Relaxed surfaces of Pr2PdO4 (Cmce)

Miller indices refer to the conventional cell with roughly a = 12.8 Å, b = 5.8 Å, c = 5.7 Å. A slab's termination, or an adsorbate's site, needn't be the most stable one. Unless it was free, the lattice is the bulk crystal's, which may come from another functional.

A (311) slab (32 O, 8 Pd and 16 Pr atoms), relaxed in r2SCAN:
56
Lattice="8.0674 0 0 2.0132 8.7741 0 0 0 27.2446" pbc="T T F"
O 4.158 7.221 8.224
O 4.048 2.005 8.359
O 8.087 2.012 8.381
O 1.932 5.822 9.002
Pr 2.046 2.951 9.109
Pr 2.229 8.473 9.085
Pr 5.892 8.544 9.08
Pr 6.064 2.732 9.232
Pd 3.98 5.625 9.35
Pd 8.064 5.498 9.423
O 6.023 5.198 9.543
O 6.088 0.372 9.768
O 2.039 0.815 10.004
O 3.529 4.103 10.724
O 8.544 4.106 10.776
O 5.996 7.907 11.323
O 2.1 7.919 11.366
O 6.02 2.921 11.673
Pr 2.034 5.626 12.041
Pr 6.038 5.583 12.035
Pr 6.055 0.027 12.129
Pd 4 2.757 12.152
Pd 8.024 2.758 12.169
Pr 2.051 0.019 12.284
O 1.984 2.52 12.563
O 4.079 6.451 12.916
O 8.023 6.564 12.861
O 4.506 1.383 13.609
O 7.593 1.399 13.636
O 1.965 5.105 14.328
O 6.089 4.991 14.384
O 2.048 0.262 14.682
Pr 1.98 2.763 14.961
Pd 0.032 0.025 15.093
Pd 4.074 0.024 15.075
Pr 6.044 2.755 15.116
Pr 4.01 5.93 15.204
Pr 8.073 5.973 15.21
O 8.091 8.634 15.572
O 3.944 3.636 15.879
O 8.115 3.649 15.922
O 2.516 7.453 16.52
O 5.568 7.45 16.469
O 1.992 1.967 17.24
O 6.011 2.41 17.476
O 8.089 6.358 17.702
Pd 6.048 6.057 17.822
Pd 2.064 5.93 17.895
Pr 6.034 0.049 18.013
Pr 3.999 8.605 18.136
Pr 8.22 3.011 18.165
Pr 3.815 3.082 18.16
O 4.112 5.734 18.243
O 4.012 0.77 18.864
O 8.05 0.776 18.885
O 1.887 4.334 19.02

A (111) slab (24 O, 6 Pd and 12 Pr atoms), relaxed in r2SCAN with the first 14 atoms held:
42
Lattice="6.9653 0 0 2.3373 7.7214 0 0 0 26.5647" pbc="T T F"
O 1.874 5.755 11.625
Pd 0 0 12.021
Pd 1.169 3.861 12.021
O 7.429 1.966 12.418
O 3.504 1.085 12.947
O 4.63 4.882 13.018
Pr 5.181 2.646 13.352
Pr 6.35 6.507 13.352
O 7.67 4.435 13.944
O 8.598 7.499 13.944
Pr 1.784 1.566 14.535
Pr 2.953 5.427 14.535
O 3.461 3.127 14.94
O 4.673 7.052 14.87
O 1.387 1.687 7.887
Pd 2.213 3.466 8.309
Pd 3.416 7.474 8.32
O 2.788 5.479 8.594
O 4.883 0.626 9.124
O 6.028 4.5 9.08
Pr 6.466 2.282 9.531
Pr 7.592 6.107 9.507
O 1.849 3.204 10.25
O 0.938 0.177 10.258
Pr 3.16 1.156 10.615
Pr 4.224 5.038 10.587
O 4.779 2.82 11.043
O 5.896 6.593 11.077
O 6.57 2.223 15.616
Pd 5.717 0.379 15.866
Pd 6.879 4.23 15.868
O 7.382 6.191 16.3
O 2.247 1.386 16.841
O 3.415 5.328 16.817
Pr 5.122 6.885 17.207
Pr 3.942 3.013 17.253
O 5.162 0.807 17.741
O 6.167 4.178 17.736
Pr 7.481 1.938 18.16
Pr 8.722 5.808 18.266
O 2.162 3.567 18.712
O 3.331 7.416 18.759

A (011) slab (48 O, 12 Pd and 24 Pr atoms), relaxed in r2SCAN with the first 41 atoms held:
84
Lattice="8.0674 0 0 0 12.7083 0 0 0 28.1141" pbc="T T F"
O 4.072 3.177 11.814
O 4.072 9.531 11.814
O 0.417 0 11.85
O 3.619 0 11.851
Pr 2.018 1.955 11.851
Pr 6.052 1.955 11.851
O 8.032 3.177 11.887
Pd 2.018 6.354 11.851
Pd 6.052 6.354 11.851
O 8.032 9.531 11.887
Pr 2.018 10.753 11.851
Pr 6.052 10.753 11.851
O 4.035 6.354 12.267
O 6.051 0 13.451
O 2.054 3.177 13.831
O 2.054 9.531 13.831
Pd 0 0 13.867
Pd 4.034 0 13.867
O 6.014 3.177 13.904
Pr 0 4.399 13.867
Pr 4.034 4.399 13.867
O 1.601 6.354 13.867
O 6.467 6.354 13.867
Pr 0 8.31 13.867
Pr 4.034 8.31 13.867
O 6.014 9.531 13.904
O 2.017 0 14.284
O 4.033 6.354 15.468
O 0.036 3.177 15.847
O 0.036 9.531 15.847
O 4.449 0 15.884
O 7.65 0 15.884
Pr 2.016 1.955 15.884
Pr 6.049 1.955 15.884
O 3.996 3.177 15.921
Pd 2.016 6.354 15.884
Pd 6.049 6.354 15.884
O 3.996 9.531 15.921
Pr 2.016 10.753 15.884
Pr 6.049 10.753 15.884
O 8.066 6.354 16.3
O 4.337 0 7.826
O 7.771 0 7.831
O 0.02 3.133 7.761
O 4.018 3.141 7.819
O 0.02 9.575 7.761
O 4.018 9.567 7.819
Pr 2.014 1.992 7.925
Pr 2.014 10.716 7.925
Pr 6.059 1.923 7.951
Pr 6.059 10.786 7.951
O 2.018 0 9.35
Pd 4.041 0 9.805
Pd 8.064 0 9.808
O 1.983 3.164 9.844
O 6.086 3.169 9.814
Pr 4.042 4.442 9.817
Pr 8.059 4.397 9.84
Pr 4.042 8.266 9.817
Pr 8.059 8.311 9.84
O 1.983 9.544 9.844
O 6.086 9.539 9.814
O 2.303 6.354 9.861
O 5.778 6.354 9.858
O 6.053 0 10.162
O 0.002 6.354 11.379
O 2.016 0 17.474
Pd 4.083 0 17.836
Pd 8.018 0 17.837
O 2.566 6.354 17.787
O 5.49 6.354 17.786
O 6.084 3.243 17.9
Pr 4.022 4.301 17.929
Pr 0.004 4.375 17.883
Pr 0.004 8.333 17.883
Pr 4.022 8.408 17.929
O 6.084 9.465 17.9
O 1.975 3.241 17.989
O 1.975 9.468 17.989
O 6.05 0 18.201
O 8.064 6.354 19.414
Pd 2.084 6.354 19.703
Pd 5.978 6.354 19.697
O 4.032 6.354 20.158

A (310) slab (32 O, 8 Pd and 16 Pr atoms), relaxed in r2SCAN:
56
Lattice="5.7028 0 0 0 10.6601 0 0 0 28.8142" pbc="T T F"
O 1.259 9.366 7.975
O 1.623 5.236 8.343
Pr 0.289 7.115 8.338
O 4.58 5.249 8.44
Pd 0.096 0.114 8.586
Pr 0.269 3.548 8.811
O 4.09 0.873 9.354
O 1.213 1.353 9.653
O 4.368 7.752 9.915
Pr 2.729 9.491 10.002
Pr 3.078 5.651 10.112
Pd 2.931 2.277 10.154
O 1.512 7.416 10.231
O 4.614 3.296 10.782
O 1.668 3.772 11
Pr 5.543 1.06 11.72
O 1.298 9.827 11.803
Pd 0.014 4.626 11.889
O 4.153 9.854 11.912
Pr 5.627 7.974 11.952
O 3.954 5.522 12.507
O 1.09 5.931 13.012
Pr 2.715 3.457 13.43
O 1.289 1.523 13.512
O 4.14 1.609 13.552
Pd 2.81 6.879 13.565
Pr 2.723 10.328 13.674
O 4.545 7.775 14.214
O 1.693 8.261 14.6
Pr 5.574 5.708 15.14
Pd 5.661 9.157 15.25
O 1.289 3.767 15.262
O 4.141 3.853 15.302
Pr 5.566 1.919 15.384
O 3.941 10.104 15.802
O 1.103 10.514 16.307
Pd 2.865 0.75 16.925
O 1.301 6.182 16.902
Pr 2.776 8.062 16.863
O 4.15 6.209 17.011
Pr 2.692 4.316 17.094
O 4.519 1.604 17.814
O 1.763 2.08 18.032
O 4.363 8.62 18.583
Pd 0.08 3.099 18.66
Pr 0.227 10.385 18.702
Pr 5.58 6.544 18.812
O 1.517 8.284 18.899
O 4.065 4.023 19.161
O 1.239 4.503 19.46
Pr 3.12 1.828 20.004
Pd 2.947 5.262 20.228
O 1.729 0.127 20.374
O 4.474 0.14 20.471
Pr 3.14 8.921 20.477
O 4.111 6.67 20.839

A (111) slab (48 O, 12 Pd and 24 Pr atoms), relaxed in r2SCAN:
84
Lattice="8.0674 0 0 4.0313 13.3331 0 0 0 27.0942" pbc="T T F"
O 2.092 4.902 7.934
O 8.142 11.569 7.934
O 6.032 4.25 8.067
O 4.014 10.917 8.067
Pr 8.289 3.516 8.335
Pr 6.271 10.182 8.335
O 2.024 2.049 8.528
Pr 3.846 3.505 8.466
O 8.073 8.715 8.528
Pr 9.895 10.172 8.466
O 8.072 5.341 9.79
Pd 6.047 5.384 9.755
Pd 2.019 5.584 9.786
O 6.054 12.007 9.79
Pd 4.028 12.05 9.755
Pd 8.068 12.25 9.786
O 4.027 5.457 10.117
O 10.076 12.123 10.117
O 7.913 2.491 10.417
O 5.895 9.158 10.417
O 4.186 2.43 10.477
O 10.236 9.097 10.477
Pr 1.997 1.28 10.707
Pr 8.046 7.947 10.707
Pr 6.09 1.187 11.123
Pr 4.072 7.853 11.123
O 9.655 6.276 11.65
O 6.346 6.362 11.568
O 7.637 12.943 11.65
O 4.328 13.029 11.568
Pr 8.052 4.249 12.105
Pr 6.034 10.916 12.105
Pr 4.063 4.149 12.259
Pr 10.112 10.816 12.259
O 2.017 3.03 12.436
O 8.066 9.696 12.436
O 6.049 2.987 12.631
O 4.031 9.654 12.631
O 4.034 6.532 13.113
O 10.083 13.199 13.113
Pd 0 0 13.547
Pd 4.034 0 13.547
Pd 2.016 6.667 13.547
Pd 6.049 6.667 13.547
O 2.016 0.134 13.981
O 8.065 6.801 13.981
O 8.067 3.68 14.463
O 6.049 10.346 14.463
O 4.033 3.637 14.658
O 10.082 10.303 14.658
Pr 1.987 2.517 14.835
Pr 8.036 9.184 14.835
Pr 6.064 2.418 14.989
Pr 4.046 9.084 14.989
O 4.462 0.39 15.444
O 2.444 7.057 15.444
O 7.77 0.304 15.526
O 5.752 6.971 15.526
Pr 8.027 5.48 15.971
Pr 6.009 12.146 15.971
Pr 4.053 5.386 16.388
Pr 10.102 12.053 16.388
O 1.863 4.236 16.617
O 7.912 10.903 16.617
O 6.204 4.175 16.677
O 4.186 10.842 16.677
O 2.022 1.21 16.977
O 8.072 7.877 16.977
Pd 4.03 1.083 17.309
O 6.044 1.326 17.304
Pd 8.07 1.283 17.339
Pd 10.08 7.75 17.309
Pd 6.052 7.949 17.339
O 4.026 7.992 17.304
Pr 2.203 3.161 18.628
O 4.026 4.618 18.566
Pr 8.253 9.828 18.628
O 10.075 11.284 18.566
Pr 5.828 3.151 18.759
Pr 3.81 9.817 18.759
O 8.084 2.416 19.027
O 6.066 9.083 19.027
O 3.957 1.765 19.16
O 10.006 8.431 19.16

A (011) slab (48 O, 12 Pd and 24 Pr atoms), relaxed in r2SCAN:
84
Lattice="8.0674 0 0 0 12.7083 0 0 0 26.4767" pbc="T T F"
O 2.016 0 7.979
O 1.999 3.334 8.111
O 6.069 3.309 8.065
O 1.999 9.374 8.111
O 6.069 9.399 8.065
O 2.297 6.354 8.201
O 5.806 6.354 8.203
Pr 8.051 4.438 8.255
Pr 4.047 4.479 8.287
Pr 4.047 8.229 8.287
Pr 8.051 8.27 8.255
Pd 0.063 0 8.404
Pd 3.968 0 8.402
O 6.049 0 8.7
O 0.008 6.354 9.745
Pr 2.018 2.017 10.049
Pr 2.018 10.691 10.049
Pr 6.049 1.998 10.085
O 4.063 3.216 10.143
O 4.063 9.493 10.143
Pr 6.049 10.71 10.085
O 8.038 3.239 10.175
Pd 2.028 6.354 10.178
Pd 6.057 6.354 10.185
O 8.038 9.469 10.175
O 0.507 0 10.339
O 3.524 0 10.337
O 4.042 6.354 10.523
O 6.048 0 11.792
O 2.048 3.153 12.156
O 6.018 3.165 12.228
O 1.583 6.354 12.215
O 6.497 6.354 12.215
O 6.018 9.543 12.228
O 2.048 9.555 12.156
Pd 4.052 0 12.274
Pd 8.044 0 12.276
Pr 0.005 4.398 12.261
Pr 4.028 4.398 12.253
Pr 0.005 8.31 12.261
Pr 4.028 8.31 12.253
O 2.014 0 12.746
O 4.035 6.354 13.731
Pr 2.021 1.956 14.224
Pr 6.044 1.956 14.215
O 0.031 3.189 14.248
Pd 1.997 6.354 14.202
Pd 6.073 6.354 14.201
O 0.031 9.52 14.248
Pr 2.021 10.752 14.224
Pr 6.044 10.752 14.215
O 4.466 0 14.262
O 7.62 0 14.261
O 4.001 3.201 14.32
O 4.001 9.507 14.32
O 0.001 6.354 14.685
O 2.007 0 15.953
O 2.525 6.354 16.14
O 5.543 6.354 16.138
Pd 4.021 0 16.299
Pd 8.06 0 16.292
O 1.986 3.138 16.333
O 6.079 3.115 16.302
O 1.986 9.57 16.333
O 6.079 9.593 16.302
Pr 4.031 4.337 16.427
Pr 0.001 4.356 16.392
Pr 0.001 8.353 16.392
Pr 4.031 8.371 16.427
O 6.042 0 16.731
O 0 6.354 17.777
Pd 2.081 6.354 18.074
Pd 5.986 6.354 18.073
Pr 2.003 1.875 18.189
Pr 6.065 1.916 18.222
Pr 2.003 10.833 18.189
Pr 6.065 10.792 18.222
O 0.243 0 18.274
O 3.752 0 18.276
O 4.051 3.02 18.365
O 8.048 3.045 18.412
O 4.051 9.689 18.365
O 8.048 9.663 18.412
O 4.034 6.354 18.498

A (100) slab (16 O, 4 Pd and 8 Pr atoms), relaxed in r2SCAN:
28
Lattice="5.7028 0 0 0 5.7062 0 0 0 28.2683" pbc="T T F"
Pd 2.851 0 7.58
O 1.622 1.23 8.22
O 4.08 4.476 8.22
Pr 0 0 9.711
Pr 2.851 2.853 9.711
O 4.315 1.465 10.835
O 1.388 4.241 10.835
O 1.438 1.414 11.061
O 4.265 4.292 11.061
Pr 2.851 0 12.175
Pr 0 2.853 12.207
O 4.003 1.153 14.041
O 1.7 4.554 14.041
Pd 0 0 14.134
Pd 2.851 2.853 14.134
O 1.152 1.7 14.227
O 4.551 4.006 14.227
Pr 2.851 0 16.061
Pr 0 2.853 16.093
O 4.289 1.439 17.207
O 1.413 4.267 17.207
O 1.464 1.388 17.434
O 4.239 4.318 17.434
Pr 0 0 18.558
Pr 2.851 2.853 18.557
O 4.474 1.623 20.048
O 1.229 4.083 20.048
Pd 0 2.853 20.689

A (111) slab (80 O, 20 Pd and 40 Pr atoms), relaxed in r2SCAN with the first 52 atoms held:
140
Lattice="8.0674 0 0 4.0313 13.3331 0 0 0 34.7835" pbc="T T F"
O 2.017 0.126 13.944
O 8.066 6.792 13.944
O 3.996 3.65 14.543
O 8.103 3.627 14.473
O 6.085 10.294 14.473
O 10.045 10.316 14.543
Pr 2.016 2.474 14.878
Pr 6.049 2.474 14.878
Pr 4.031 9.141 14.878
Pr 8.065 9.141 14.878
O 4.449 0.61 15.469
O 7.65 0.61 15.469
O 2.431 7.277 15.469
O 5.632 7.277 15.469
Pr 4.031 5.413 16.061
Pr 8.065 5.413 16.061
Pr 6.047 12.08 16.061
Pr 10.081 12.08 16.061
O 6.085 4.237 16.395
O 4.067 10.904 16.395
O 1.978 4.26 16.466
O 8.027 10.926 16.466
O 2.015 1.094 16.995
O 8.064 7.761 16.995
Pd 4.031 1.22 17.392
Pd 8.065 1.22 17.392
Pd 6.047 7.887 17.392
Pd 10.081 7.887 17.392
O 6.048 1.346 17.788
O 4.03 8.013 17.788
O 4.067 4.848 18.318
O 10.116 11.514 18.318
O 8.027 4.87 18.388
O 6.009 11.536 18.388
Pr 2.013 3.694 18.723
Pr 6.047 3.694 18.723
Pr 4.029 10.361 18.723
Pr 8.063 10.361 18.723
O 3.614 1.83 19.314
O 8.48 1.83 19.314
O 6.462 8.497 19.314
O 9.663 8.497 19.314
Pr 4.029 6.633 19.906
Pr 8.063 6.633 19.906
Pr 6.044 13.3 19.906
Pr 10.078 13.3 19.906
O 2.049 5.458 20.24
O 8.098 12.124 20.24
O 6.009 5.48 20.31
O 3.991 12.147 20.31
O 6.046 2.315 20.84
O 4.028 8.981 20.84
O 2.088 4.884 7.941
O 8.137 11.551 7.941
O 6.037 4.231 8.063
O 4.019 10.897 8.063
Pr 3.845 3.474 8.447
Pr 8.288 3.49 8.355
Pr 9.895 10.141 8.447
Pr 6.27 10.156 8.355
O 2.025 2.024 8.525
O 8.074 8.691 8.525
O 8.083 5.316 9.821
Pd 6.057 5.357 9.754
Pd 2.03 5.563 9.786
Pd 4.039 12.024 9.754
O 6.065 11.982 9.821
Pd 8.079 12.23 9.786
O 4.038 5.462 10.082
O 10.087 12.129 10.082
O 7.917 2.452 10.418
O 5.899 9.119 10.418
O 4.193 2.396 10.45
O 10.243 9.062 10.45
Pr 1.997 1.247 10.712
Pr 8.046 7.914 10.712
Pr 6.098 1.166 11.125
Pr 4.08 7.832 11.125
O 6.332 6.337 11.578
O 4.314 13.003 11.578
O 9.687 6.232 11.679
O 7.669 12.899 11.679
Pr 8.078 4.227 12.143
Pr 6.06 10.894 12.143
Pr 4.03 4.141 12.202
Pr 10.079 10.808 12.202
O 2.018 2.99 12.406
O 8.068 9.657 12.406
O 6.044 3.007 12.584
O 4.026 9.673 12.584
O 4.03 6.522 13.157
O 10.079 13.188 13.157
Pd 8.075 0.03 13.549
Pd 6.057 6.696 13.549
Pd 4.021 0.043 13.563
Pd 10.07 6.71 13.563
Pd 4.042 2.397 21.22
Pd 8.054 2.411 21.235
Pd 6.036 9.077 21.235
Pd 10.091 9.064 21.22
O 2.015 2.585 21.626
O 8.064 9.252 21.626
O 8.067 6.1 22.199
O 6.049 12.767 22.199
O 4.026 6.117 22.377
O 10.076 12.784 22.377
Pr 6.034 4.88 22.641
Pr 2.015 4.966 22.581
Pr 4.016 11.547 22.641
Pr 8.064 11.632 22.581
O 4.425 2.875 23.104
O 10.474 9.541 23.104
O 7.78 2.771 23.206
O 5.762 9.437 23.206
Pr 1.964 1.275 23.659
Pr 8.014 7.942 23.659
Pr 6.066 1.193 24.071
Pr 4.048 7.86 24.071
O 3.869 0.045 24.333
O 9.918 6.711 24.333
O 6.194 6.655 24.365
O 4.176 13.322 24.365
O 2.007 3.645 24.701
O 8.056 10.312 24.701
Pd 4.014 3.544 24.998
O 6.029 3.792 24.962
Pd 8.054 3.75 25.03
Pd 10.064 10.211 24.998
Pd 6.036 10.417 25.03
O 4.011 10.458 24.962
O 6.037 0.416 26.258
Pr 2.199 5.633 26.337
O 4.019 7.083 26.258
Pr 8.249 12.3 26.337
Pr 5.824 5.617 26.429
Pr 3.806 12.284 26.429
O 8.074 4.876 26.721
O 6.056 11.543 26.721
O 3.956 4.223 26.843
O 10.006 10.89 26.843

A (311) slab (48 O, 12 Pd and 24 Pr atoms), relaxed in r2SCAN with the first 30 atoms held:
84
Lattice="8.0674 0 0 2.0132 8.7741 0 0 0 33.087" pbc="T T F"
O 4.449 1.391 13.622
O 7.65 1.391 13.622
O 1.978 5.108 14.326
O 6.085 5.057 14.379
O 2.017 0.287 14.781
Pr 2.016 2.807 14.971
Pr 6.049 2.807 14.971
Pd 0 0 15.083
Pd 4.034 0 15.083
Pr 4.031 5.967 15.195
Pr 8.065 5.967 15.195
O 8.064 8.487 15.384
O 3.996 3.717 15.787
O 8.103 3.666 15.84
O 2.431 7.383 16.544
O 5.632 7.383 16.543
O 6.014 2.326 17.247
O 2.054 2.275 17.3
O 8.066 6.28 17.703
Pr 2.018 0.025 17.892
Pr 6.052 0.025 17.892
Pd 2.016 5.992 18.004
Pd 6.049 5.992 18.004
Pr 4.034 3.186 18.116
Pr 8.067 3.186 18.116
O 4.033 5.705 18.306
O 8.032 0.935 18.708
O 4.072 0.885 18.761
O 1.601 4.602 19.465
O 6.467 4.602 19.465
O 4.161 7.246 8.235
O 4.057 2.013 8.376
O 8.086 2.017 8.396
O 1.939 5.836 9.004
Pr 2.048 2.96 9.106
Pr 2.229 8.487 9.11
Pr 5.894 8.561 9.106
Pr 6.07 2.741 9.261
Pd 3.988 5.642 9.345
Pd 8.071 5.517 9.422
O 6.029 5.215 9.538
O 6.088 0.386 9.805
O 2.039 0.832 10.03
O 3.541 4.115 10.714
O 8.548 4.101 10.751
O 5.987 7.933 11.348
O 2.104 7.933 11.387
O 6.029 2.949 11.714
Pr 2.042 5.628 12.043
Pr 6.026 5.607 12.024
Pd 3.994 2.765 12.142
Pr 6.053 0.015 12.167
Pd 8.048 2.772 12.161
Pr 2.042 0.049 12.315
O 1.992 2.548 12.555
O 8.028 6.538 12.818
O 4.074 6.486 12.917
O 3.988 8.28 20.17
O 8.102 8.229 20.269
O 4.057 3.445 20.532
Pr 4.007 5.943 20.772
Pd 2.055 3.227 20.945
Pd 6.069 3.221 20.926
Pr 8.064 5.978 20.92
Pr 4.007 0.364 21.044
Pr 8.091 0.385 21.063
O 8.087 3.043 21.373
O 2.076 6.834 21.739
O 5.959 6.833 21.7
O 5.568 1.891 22.336
O 2.508 1.878 22.373
O 4.01 5.16 23.057
O 8.028 5.606 23.282
O 8.087 0.778 23.549
Pd 2.062 0.351 23.742
Pd 6.046 0.476 23.665
Pr 8.047 3.252 23.826
Pr 4.001 3.032 23.981
Pr 2.168 6.206 23.981
Pr 5.833 6.28 23.977
O 4.11 0.157 24.083
O 1.992 3.98 24.711
O 6.031 3.976 24.691
O 3.902 7.521 24.852
